Relaxed structures: C2/c LiTa3O8(010) on R-3c Al2O3(01-12)

1 cell of LiTa3O8(010) on 2 of Al2O3(01-12), with [001] along [01-1-1]; the film is strained by +2.2% and +0.8% in the plane and −1.0% along its normal. The learned potential PET-MAD placed the film on the substrate, for up to three pairs of terminations. DFT then relaxed up to 6 Å on each side of the interface, with the rest of the substrate held and the rest of the film rigid, and the same atoms of each slab alone.

The interface (40 Al, 8 Li, 124 O and 24 Ta atoms), relaxed in r2SCAN+rVV10:
196
Lattice="0 5.1145 0 -9.4981 0 0 0 0 53.76" pbc="T T F"
O -6.357 1.017 7.382
O -1.608 1.017 7.382
O -5.515 3.575 7.384
O -0.766 3.575 7.384
Al -4.884 0.123 7.791
Al -0.135 0.123 7.791
Al -6.988 2.68 7.791
Al -2.239 2.68 7.791
O -8.568 1.597 8.297
O -3.819 1.597 8.297
O -8.053 4.154 8.297
O -3.304 4.154 8.297
Al -7.141 0.474 9.072
Al -2.392 0.474 9.072
Al -9.48 3.032 9.073
Al -4.731 3.032 9.073
O -6.388 2.291 9.522
O -1.639 2.291 9.522
O -5.484 4.849 9.523
O -0.735 4.849 9.523
O -7.86 0.562 10.798
O -3.111 0.562 10.798
O -8.762 3.118 10.799
O -4.013 3.118 10.799
Al -7.122 2.348 11.184
Al -2.373 2.348 11.184
Al -4.75 4.905 11.185
Al -0.001 4.905 11.185
O -5.669 1.233 11.892
O -0.92 1.233 11.892
O -6.203 3.791 11.892
O -1.454 3.791 11.892
Al -7.124 0.119 12.6
Al -2.375 0.119 12.6
Al -4.749 2.676 12.6
Al 0 2.676 12.6
O -7.851 1.909 12.955
O -3.102 1.909 12.955
O -8.771 4.466 12.955
O -4.022 4.466 12.955
O -6.396 0.206 14.301
O -1.647 0.206 14.301
O -5.476 2.763 14.301
O -0.727 2.763 14.301
Al -7.124 1.996 14.656
Al -2.375 1.996 14.656
Al -4.749 4.553 14.656
Al 0 4.553 14.656
O -8.578 0.881 15.364
O -3.829 0.881 15.364
O -8.044 3.438 15.364
O -3.295 3.438 15.364
Al -4.749 2.323 16.072
Al 0 2.323 16.072
Al -7.124 4.881 16.072
Al -2.375 4.881 16.072
O -6.396 1.556 16.427
O -1.647 1.556 16.427
O -5.476 4.114 16.427
O -0.727 4.114 16.427
O -8.771 2.411 17.773
O -4.022 2.411 17.773
O -7.851 4.968 17.773
O -3.102 4.968 17.773
Al -7.124 1.643 18.128
Al -2.375 1.643 18.128
Al -4.749 4.201 18.128
Al 0 4.201 18.128
O -5.67 0.527 18.816
O -0.918 0.53 18.841
O -6.202 3.087 18.826
O -1.452 3.081 18.843
Al -4.757 1.962 19.537
Al -7.124 4.533 19.539
Al -2.373 4.521 19.529
Al -9.492 1.976 19.572
O -7.855 1.206 19.923
O -3.104 1.192 19.892
O -8.776 3.769 19.92
O -4.011 3.757 19.916
O -5.453 2.012 21.208
O -6.41 4.609 21.205
O -1.635 4.62 21.235
O -0.736 2.047 21.281
Al -2.388 1.249 21.569
Al -4.78 3.846 21.604
Al -9.447 3.92 21.639
Al -7.089 1.267 21.653
O -3.76 0.14 22.388
O -8.562 0.218 22.415
O -3.249 2.637 22.35
O -8.021 2.75 22.355
Al -2.372 4.072 22.924
Al -9.466 1.762 23.022
Al -4.809 1.67 23.055
Al -6.999 4.175 23.061
O -5.413 3.392 23.242
O -6.349 0.777 23.369
O -0.695 3.482 23.355
O -1.574 0.776 23.471
O -7.341 3.677 24.837
O -9.252 1.529 24.926
O -4.383 1.654 24.871
O -2.557 3.861 24.896
Ta -1.142 0.098 25.218
Li -5.871 0.22 25.253
Ta -8.128 2.675 26.096
Ta -3.604 2.698 26.112
O -2.246 1.069 26.387
O -9.438 4.252 26.376
O -7.202 1.051 26.578
O -4.543 4.293 26.589
O -4.45 1.743 27.661
O -7.26 3.594 27.664
O -9.37 1.772 27.78
O -2.356 3.57 27.762
Ta -8.145 0.11 28.06
Ta -3.572 0.114 28.085
Li -5.87 2.671 28.894
Ta -1.104 2.675 29.012
O -2.212 1.032 29.119
O -0.022 4.312 29.109
O -6.998 0.835 29.336
O -4.727 4.503 29.344
O -9.49 1.954 30.543
O -2.241 3.39 30.546
O -4.776 1.764 30.741
O -6.958 3.584 30.743
Ta -5.868 0.117 30.843
Li -1.121 0.119 30.973
Ta -8.314 2.698 31.795
Ta -3.422 2.65 31.796
O -7.129 0.995 32.063
O -4.604 4.355 32.061
O -2.516 1.037 32.211
O -9.217 4.313 32.211
O -9.217 1.756 33.348
O -2.518 3.594 33.35
O -4.606 1.799 33.495
O -7.128 3.552 33.496
Ta -8.313 0.142 33.763
Ta -3.42 0.094 33.763
Li -1.119 2.675 34.587
Ta -5.867 2.675 34.715
O -6.957 1.025 34.816
O -4.777 4.322 34.815
O -2.242 0.837 35.014
O -9.49 4.512 35.015
O -4.741 1.954 36.236
O -6.99 3.39 36.239
O -0.027 1.764 36.434
O -2.209 3.584 36.436
Ta -1.119 0.117 36.536
Li -5.871 0.119 36.666
Ta -8.171 2.65 37.489
Ta -3.565 2.698 37.488
O -2.379 0.995 37.756
O -9.353 4.355 37.754
O -7.266 1.037 37.903
O -4.468 4.313 37.904
O -4.468 1.756 39.041
O -7.267 3.594 39.043
O -9.355 1.799 39.188
O -2.379 3.552 39.189
Ta -8.169 0.094 39.455
Ta -3.564 0.142 39.456
Li -5.868 2.675 40.28
Ta -1.118 2.675 40.408
O -2.208 1.025 40.509
O -0.028 4.322 40.508
O -6.991 0.837 40.707
O -4.741 4.512 40.708
O -0.016 1.957 41.931
O -2.218 3.389 41.932
O -4.718 1.707 42.044
O -7.017 3.647 42.05
Ta -5.868 0.117 42.258
Li -1.119 0.116 42.37
Ta -3.351 2.527 43.133
Ta -8.387 2.82 43.136
O -7.024 1.217 43.455
O -4.706 4.139 43.451
O -2.496 0.894 43.576
O -9.239 4.455 43.577
O -4.583 1.576 44.72
O -9.228 1.909 44.718
O -2.508 3.437 44.721
O -7.15 3.775 44.721
Ta -8.366 0.267 45.196
Ta -3.372 5.077 45.193
Ta -5.87 2.67 45.514
Li -1.131 2.652 45.883
O -6.953 1.36 46.285
O -4.786 3.983 46.28
O -2.405 0.795 46.385
O -9.338 4.56 46.39

The strained slab of C2/c LiTa3O8(010) alone (8 Li, 64 O and 24 Ta atoms), relaxed in r2SCAN+rVV10:
96
Lattice="0 5.1145 0 -9.4981 0 0 0 0 35.84" pbc="T T F"
O -4.534 2.201 7.103
O -7.168 3.318 7.24
O -0.045 1.411 7.382
O -2.161 3.997 7.377
Li -6.067 4.897 7.734
Ta -1.112 0.146 8.241
Ta -8.132 2.481 8.435
Ta -3.602 2.904 8.377
O -7.263 0.842 8.905
O -2.459 1.287 8.886
O -9.305 4.089 8.922
O -4.504 4.526 8.879
O -4.531 1.968 10.015
O -0.029 1.512 10.118
O -7.248 3.415 10.069
O -2.234 3.879 10.129
Ta -3.693 0.344 10.441
Ta -8.102 5.048 10.489
Li -5.871 2.697 11.302
Ta -1.151 2.699 11.36
O -2.314 1.146 11.556
O -9.473 4.263 11.589
O -7.002 0.857 11.681
O -4.78 4.556 11.666
O -0.011 1.98 12.887
O -2.261 3.416 12.89
O -4.796 1.791 13.086
O -6.978 3.611 13.087
Ta -5.888 0.143 13.188
Li -1.141 0.145 13.317
Ta -8.334 2.724 14.14
Ta -3.442 2.676 14.14
O -7.148 1.021 14.408
O -4.624 4.381 14.405
O -2.536 1.063 14.555
O -9.236 4.339 14.555
O -9.237 1.782 15.692
O -2.538 3.62 15.694
O -4.626 1.825 15.839
O -7.147 3.578 15.84
Ta -3.44 0.12 16.107
Ta -8.333 0.168 16.108
Li -1.139 2.701 16.931
Ta -5.887 2.702 17.059
O -6.977 1.052 17.16
O -4.797 4.348 17.159
O -2.261 0.863 17.358
O -0.012 4.538 17.359
O -4.761 1.98 18.58
O -7.01 3.416 18.583
O -0.047 1.791 18.779
O -2.229 3.611 18.78
Ta -1.139 0.143 18.881
Li -5.89 0.145 19.01
Ta -8.191 2.676 19.833
Ta -3.585 2.724 19.832
O -2.399 1.021 20.101
O -9.373 4.381 20.098
O -7.285 1.063 20.248
O -4.487 4.339 20.248
O -4.488 1.782 21.385
O -7.287 3.62 21.387
O -9.375 1.825 21.532
O -2.398 3.578 21.533
Ta -8.189 0.12 21.8
Ta -3.584 0.168 21.8
Li -5.888 2.701 22.624
Ta -1.138 2.702 22.752
O -2.228 1.052 22.853
O -0.048 4.348 22.852
O -7.011 0.863 23.051
O -4.761 4.538 23.052
O -0.036 1.983 24.275
O -2.238 3.415 24.277
O -4.738 1.733 24.388
O -7.037 3.673 24.395
Ta -5.888 0.143 24.602
Li -1.139 0.143 24.714
Ta -3.37 2.553 25.477
Ta -8.407 2.846 25.48
O -7.044 1.243 25.799
O -4.726 4.165 25.795
O -2.516 0.92 25.92
O -9.259 4.481 25.922
O -4.603 1.603 27.064
O -9.248 1.935 27.062
O -2.528 3.463 27.065
O -7.17 3.801 27.066
Ta -8.386 0.293 27.54
Ta -3.392 5.103 27.537
Ta -5.89 2.696 27.858
Li -1.15 2.678 28.228
O -6.973 1.386 28.629
O -4.806 4.009 28.625
O -2.425 0.821 28.73
O -9.357 4.587 28.734
